Relaxed structures from a DFT study of an O vacancy near the interface of amorphous HfO2 on amorphous InGa3Zn2O8

They can include metastable forms and reference structures, such as a clean host or a free molecule. Learned potentials proposed many of the starting structures, and made any amorphous part.

A reaction's end (Ga30HHf40In10O159Zn20, charge +1), relaxed in HSE06:
260
Lattice="11 0 0 0 11 0 0 0 25.96" pbc="T T T"
Ga 0.868 4.847 0.13
O 0.622 1.323 0.418
Ga 1.82 9.38 0.554
O 4.268 0.019 0.65
O 4.495 5.751 0.766
O 10.268 5.845 0.941
O 0.534 8.074 0.854
O 3.46 8.474 0.944
Zn 4.747 1.912 1.011
In 9.775 2.436 1.125
O 7.778 9.989 1.227
O 1.794 5.491 1.644
Zn 7.162 8.039 1.554
Zn 7.295 0.868 1.663
O 7.148 5.849 1.674
In 9.819 9.868 1.812
O 1.075 10.362 1.958
Zn 5.612 4.577 2.07
Ga 4.507 9.788 2.07
Ga 1.4 1.275 2.18
O 3.134 2.047 2.208
O 6.228 2.675 2.162
Ga 0.554 6.771 2.26
O 9.014 7.783 2.274
O 0.528 3.008 2.386
Ga 8.886 5.728 2.371
In 3.5 6.754 2.448
O 9.285 0.894 2.565
Zn 2.499 3.848 2.691
O 9.019 3.844 2.66
O 5.346 8.018 2.8
O 5.802 0.045 2.869
O 1.796 7.783 3.201
O 4.112 4.943 3.448
O 3.357 10.178 3.462
Zn 7.549 2.995 3.608
O 10.463 5.941 3.589
Zn 4.048 1.005 3.745
Ga 10.882 4.046 3.808
Ga 1.53 9.634 3.763
O 10.438 9.615 3.909
O 1.132 0.762 4.112
Ga 6.425 7.519 4.199
O 7.875 6.265 4.263
Ga 6.76 10.601 4.345
In 9.413 7.867 4.445
O 1.644 4.273 4.497
O 7.482 8.954 4.533
In 10.013 0.78 4.62
O 6.53 3.693 5.026
O 7.933 0.807 5.128
O 10.11 2.966 5.08
O 3.631 2.155 5.193
Ga 3.212 4.765 5.224
O 3.332 6.703 5.279
H 4.322 6.663 5.421
O 1.622 9.258 5.615
Ga 7.086 5.256 5.663
O 5.791 6.657 5.694
O 5.564 10.936 5.718
In 1.927 1.255 6.026
Zn 5.123 2.86 6.151
Ga 2.845 8.139 6.365
O 9.779 7.912 6.464
O 10.841 0.366 6.616
Ga 10.534 3.472 6.806
O 4.107 4.473 6.819
Zn 0.066 9.341 6.803
Ga 7.028 0.552 6.875
Ga 4.557 9.969 6.969
O 1.196 2.779 7.234
O 7.971 5.181 7.245
O 10.598 5.242 7.211
O 3.046 0.034 7.397
Zn 5.535 7.541 7.394
O 6.349 2.162 7.484
Ga 9.168 6.601 7.609
O 9.328 2.502 7.803
O 1.968 7.515 7.847
O 8.401 10.695 7.824
Ga 9.872 0.759 8.213
O 7.373 7.621 8.179
O 5.949 10.38 8.176
Zn 0.917 5.927 8.342
In 7.703 3.524 8.641
Ga 4.195 4.666 8.742
O 0.453 9.8 8.727
O 4.535 6.681 8.834
Ga 7.516 9.357 8.853
Ga 2.236 10.364 8.925
Zn 1.754 2.664 9.011
Zn 5.388 1.578 9.111
O 3.766 2.871 9.157
O 10.186 6.873 9.237
O 6.014 4.613 9.441
Ga 2.858 7.392 9.512
O 2.399 5.454 9.612
O 3.492 9.189 9.616
O 1.935 0.805 9.977
O 9.854 0.948 10.079
O 7.113 2.038 10.08
In 6.313 6.611 10.103
Ga 10.754 8.682 10.054
O 8.961 9.256 10.161
O 6.4 8.88 10.403
O 8.827 4.149 10.47
O 4.787 0.631 10.638
O 1.081 3.161 10.733
Ga 9.518 5.855 10.704
O 1.355 7.808 10.653
Ga 4.835 9.837 10.788
Ga 8.247 0.924 11.018
Zn 0.457 0.441 11.127
O 8.084 6.841 11.142
In 3.328 1.972 11.193
Ga 1.832 4.778 11.423
Zn 7.239 3.473 11.562
O 3.532 3.99 11.694
O 10.957 5.328 11.703
Ga 7.915 8.791 11.673
O 5.09 6.656 11.807
O 0.114 9.595 11.871
In 10.261 3.131 12.02
O 7.627 10.667 12.202
O 8.34 2.08 12.502
Ga 4.718 5.053 12.513
Ga 1.138 8.022 12.53
O 4.547 9.342 12.479
O 0.007 1.297 12.823
O 2.115 6.308 12.842
O 2.857 0.944 12.926
O 6.216 4.113 12.968
Zn 5.708 7.967 13.212
O 1.3 3.721 13.312
O 10.595 7.393 13.429
O 7.601 8.212 13.358
Zn 10.41 10.417 13.471
Zn 3.443 10.21 13.678
O 9.724 4.167 13.822
Hf 0.255 5.501 13.877
Hf 7.418 0.786 14.094
Hf 1.585 1.947 14.089
O 2.111 8.605 14.085
O 4.313 5.242 14.36
Zn 8.932 7.456 14.536
O 5.743 2.018 14.717
Hf 3.178 6.905 14.728
O 8.941 10.67 14.715
Hf 5.746 4.008 15.042
O 4.931 7.906 14.985
O 0.554 10.785 15.064
O 8.483 2.113 15.338
O 6.128 10.604 15.275
O 1.669 5.648 15.376
O 3.046 2.434 15.498
O 7.344 5.03 15.601
O 10.09 5.917 15.625
O 3.299 10.572 15.564
O 0.418 2.197 15.74
Hf 9.149 4.059 15.821
Hf 9.964 0.838 16.091
Hf 4.616 0.973 16.119
O 7.967 7.874 16.159
Hf 1.567 9.44 16.175
Hf 6.176 8.845 16.43
O 2.708 7.66 16.612
O 0.001 8.083 16.717
O 5.421 3.956 17.038
Hf 1.841 2.973 17.147
O 10.97 4.096 17.076
Hf 0.686 6.176 17.083
O 10.137 10.368 17.484
O 5.965 1.208 17.61
O 5.502 7.178 17.567
O 8.459 4.265 17.739
Hf 9.145 8.481 17.743
Hf 6.862 5.606 17.808
O 9.552 1.829 17.868
O 3.514 1.863 17.886
O 4.956 9.706 17.917
O 7.504 9.685 17.89
O 2.171 10.044 17.921
O 2.188 4.81 18.014
Hf 3.698 8.073 18.437
O 1.073 1.738 18.545
O 8.259 6.832 18.689
Hf 5.291 2.83 18.797
Hf 10.07 3.64 18.915
O 10.773 5.747 18.926
O 1.677 7.497 19.005
Hf 10.108 0.417 19.229
Hf 6.425 10.928 19.197
Hf 2.696 0.479 19.308
O 6.123 4.736 19.443
O 10.147 8.42 19.548
O 3.854 6.429 19.662
O 6.925 2.089 19.805
Hf 1.799 5.607 19.918
O 4.646 0.93 19.984
O 3.296 9.405 20.099
O 8.388 10.8 20.087
O 0.799 10.775 20.179
O 0.762 3.877 20.324
O 8.9 4.52 20.32
O 9.908 2.062 20.442
O 4.209 3.441 20.433
Hf 9.475 6.504 20.449
Hf 0.979 8.762 20.506
O 6.161 9.745 20.901
O 2.392 1.576 21.126
Hf 4.748 5.329 21.174
Hf 7.574 3.288 21.271
O 0.417 6.777 21.28
O 8.068 7.685 21.324
Hf 0.593 2.263 21.516
O 2.676 5.598 21.748
Hf 8.126 9.634 21.765
Hf 4.4 9.056 21.856
O 10.29 9.454 21.922
Hf 4.227 2.001 21.981
O 6.636 4.936 22.001
O 5.292 7.189 22.013
O 2.29 8.439 22.14
O 6.228 2.174 22.524
O 4.286 10.97 22.532
O 9.127 5.76 22.559
O 8.697 2.798 22.9
O 4.236 3.962 22.897
Hf 7.229 6.716 22.956
O 0.512 3.44 23.126
Hf 1.635 6.774 23.057
O 0.451 0.927 23.233
O 7.125 8.773 23.412
O 8.7 10.746 23.467
Hf 10.695 10.141 23.721
Hf 9.707 4.317 23.803
O 3.178 1.707 24.024
O 0.36 8.205 23.979
O 4.229 8.923 24.013
Hf 7.101 2.262 24.41
O 3.078 6.348 24.431
O 0.289 5.793 24.503
O 5.757 5.985 24.475
Hf 3.949 10.872 24.556
O 6.123 0.353 24.716
Hf 1.28 2.141 24.685
Hf 4.125 4.48 24.758
O 8.384 6.835 24.815
O 8.042 4.023 24.968
O 1.937 10.321 24.964
Hf 7.526 9.956 25.062
Hf 4.593 7.467 25.343
O 5.427 3.044 25.43
Hf 10.197 7.382 25.393
O 10.67 3.487 25.523
O 2.327 3.805 25.464
O 9.665 9.461 25.493
Zn 7.204 5.528 25.758
O 8.236 1.43 25.928
O 6.219 8.481 25.897
